Relaxed surfaces of K3TaNb2B2O12 (Cm)

Miller indices refer to the conventional cell with roughly a = 8.8 Å, b = 15.2 Å, c = 3.9 Å, beta = 90.0°. A slab's termination, or an adsorbate's site, needn't be the most stable one. Unless it was free, the lattice is the bulk crystal's, which may come from another functional.

A (001) slab (6 B, 9 K, 6 Nb, 36 O and 3 Ta atoms), relaxed in r2SCAN with the first 20 atoms held:
60
Lattice="8.8081 0 0 -4.404 7.6268 0 0 0 25.4274" pbc="T T F"
K 3.548 0 11.705
O 6.496 0 11.728
O 1.152 2.009 11.745
K -1.783 3.089 11.707
K 2.621 4.537 11.707
O 5.556 5.618 11.745
Nb 1.068 1.877 13.595
Nb 5.472 5.749 13.595
O 1.565 0 13.7
Ta 6.622 0 13.685
O 5.194 1.429 13.688
O 8.004 1.373 13.694
O 3.035 2.396 13.722
B 4.393 2.538 13.707
O 0.55 3.843 13.714
O 4.954 3.783 13.714
B -0.011 5.089 13.707
O -1.369 5.23 13.722
O 0.79 6.198 13.688
O 3.6 6.254 13.694
O 1.052 2.229 7.734
O 5.456 5.398 7.734
O 6.283 0 7.817
K 6.974 2.972 7.809
K 2.57 4.655 7.809
K 3.572 0 7.889
Nb 1.027 1.902 9.477
Nb 5.431 5.725 9.477
O 1.532 0 9.572
Ta 6.587 0 9.603
O 7.963 1.394 9.689
O 2.999 2.418 9.682
O -1.405 5.209 9.682
O 3.558 6.233 9.689
B 4.356 2.542 9.811
B -0.048 5.085 9.811
O 5.136 1.423 9.858
O 0.525 3.85 9.892
O 4.929 3.777 9.892
O 0.732 6.203 9.858
K 3.506 0 15.683
K -1.769 3.118 15.684
K 2.635 4.509 15.684
O 6.512 0 15.779
O 1.11 1.953 15.812
O 5.514 5.674 15.812
Ta 6.6 0 17.581
Nb 1.071 1.891 17.582
Nb 5.475 5.736 17.582
O 1.503 0 17.9
O 8.009 1.326 17.88
O 5.231 1.426 17.873
O 3.016 2.356 17.854
B 4.39 2.535 17.907
O 0.521 3.815 17.86
O 4.925 3.812 17.86
B -0.015 5.092 17.907
O -1.388 5.27 17.854
O 0.827 6.2 17.873
O 3.605 6.301 17.88

A (010) slab (4 B, 6 K, 4 Nb, 24 O and 2 Ta atoms), relaxed in r2SCAN:
40
Lattice="3.9253 0 0 0.0255 8.808 0 0 0 30.7535" pbc="T T F"
O 0.082 8.169 7.849
K 2.036 6.512 8.226
B 0.068 8.805 8.976
O 0.072 1.401 9.192
O 2.02 3.391 9.331
Nb 3.851 3.219 9.77
O 0.059 5.213 10.048
O 3.944 8.085 10.224
Ta 0.037 6.56 11.428
O 3.874 2.778 11.536
K 1.931 0.749 11.615
O 1.991 6.637 11.566
O 3.923 5.121 12.879
O 0.035 7.926 13.013
Nb 3.804 3.351 13.51
O 1.947 3.206 13.558
O 3.923 1.328 13.925
B 3.943 8.782 14.063
K 1.933 6.208 14.543
O 3.922 8.255 15.349
O 3.909 3.851 15.405
K 1.92 1.804 16.21
B 3.93 4.378 16.69
O 3.935 5.732 16.829
O 1.96 7.61 17.195
Nb 3.816 7.755 17.243
O 0.022 3.522 17.74
O 3.91 0.717 17.875
K 1.944 5.154 19.138
O 1.978 2.233 19.188
O 3.887 7.182 19.217
Ta 0.024 2.156 19.325
O 3.931 3.681 20.529
O 0.046 0.809 20.706
Nb 3.864 7.623 20.983
O 2.033 7.795 21.422
O 0.084 5.805 21.562
B 0.055 4.401 21.777
K 2.024 2.108 22.527
O 0.069 3.765 22.904

A (110) slab (4 B, 6 K, 4 Nb, 24 O and 2 Ta atoms), relaxed in r2SCAN with the first 16 atoms held:
40
Lattice="3.9253 0 0 0.0128 8.807 0 0 0 30.7722" pbc="T T F"
O 0.03 3.616 12.936
O 0.048 0.806 13.011
Nb 3.851 5.491 13.444
O 2.001 5.565 13.578
O 0.046 7.452 13.979
B 0.029 0.004 14.116
K 1.954 2.627 14.649
O 0.007 0.564 15.365
O 0.048 4.956 15.408
K 1.959 7.02 16.115
B 0.029 4.4 16.654
O 0.007 3.039 16.794
O 1.969 1.153 17.201
Ta 3.926 1.088 17.315
O 0.034 5.198 17.763
O 0.018 8.014 17.826
O 3.905 0.616 7.848
K 1.948 2.264 8.288
B 0.021 8.796 8.979
O 0.025 7.389 9.197
O 1.991 5.407 9.343
Ta 0.053 5.558 9.753
O 0.02 3.602 10.083
O 0.04 0.722 10.218
Nb 3.857 2.221 11.483
O 0.051 6.026 11.53
O 2.001 2.132 11.572
K 1.981 8.085 11.594
O 3.88 1.612 19.226
K 1.954 3.68 19.184
O 2.008 6.536 19.196
Nb 3.867 6.634 19.275
O 0.041 5.133 20.551
O 0.07 8.012 20.672
Nb 3.848 1.155 21.017
O 2.028 0.994 21.471
O 0.078 2.986 21.55
B 0.06 4.396 21.779
K 2.007 6.661 22.472
O 0.053 5.006 22.921
